Relaxed structures: P-6m2 WC(10-10) on I4/mmm WSi2(001)

5 cells of WC(10-10) on 4 of WSi2(001), with [2-423] along [100]; the film is strained by +1.1% and −1.4% in the plane and +0.1% along its normal. The learned potential PET-MAD placed the film on the substrate, for up to three pairs of terminations. DFT then relaxed up to 6 Å on each side of the interface, with the rest of the substrate held and the rest of the film rigid, and the same atoms of each slab alone.

The strained slab of P-6m2 WC(10-10) alone (25 C and 25 W atoms), relaxed in r2SCAN+rVV10:
50
Lattice="6.4072 0 0 0 6.4072 0 0 0 24" pbc="T T F"
C 0.318 0.963 6.684
C 2.881 2.244 6.684
C 5.444 3.526 6.684
C 1.6 4.807 6.684
C 4.162 6.089 6.684
W 2.24 0.322 7.288
W 4.803 1.604 7.288
W 0.959 2.885 7.288
W 3.522 4.167 7.288
W 6.085 5.448 7.288
C 5.443 0.322 9.002
C 1.599 1.603 9.002
C 4.162 2.884 9.002
C 0.318 4.166 9.002
C 2.881 5.447 9.002
W 3.522 0.963 9.829
W 6.084 2.244 9.829
W 2.24 3.526 9.829
W 4.803 4.807 9.829
W 0.959 6.088 9.829
C 0.319 0.962 11.508
C 2.882 2.244 11.508
C 5.445 3.525 11.508
C 1.601 4.807 11.508
C 4.163 6.088 11.508
W 2.238 0.322 12.35
W 4.801 1.604 12.35
W 0.957 2.885 12.35
W 3.52 4.167 12.35
W 6.083 5.448 12.35
C 5.441 0.321 14.021
C 1.597 1.603 14.021
C 4.16 2.884 14.021
C 0.316 4.165 14.021
C 2.879 5.447 14.021
W 3.52 0.964 14.878
W 6.082 2.245 14.878
W 2.238 3.526 14.878
W 4.801 4.808 14.878
W 0.957 6.089 14.878
C 0.314 0.961 16.582
C 2.877 2.243 16.582
C 5.44 3.524 16.582
C 1.596 4.805 16.582
C 4.159 6.087 16.582
W 2.237 0.321 17.314
W 4.8 1.603 17.314
W 0.956 2.884 17.314
W 3.519 4.165 17.314
W 6.081 5.447 17.314
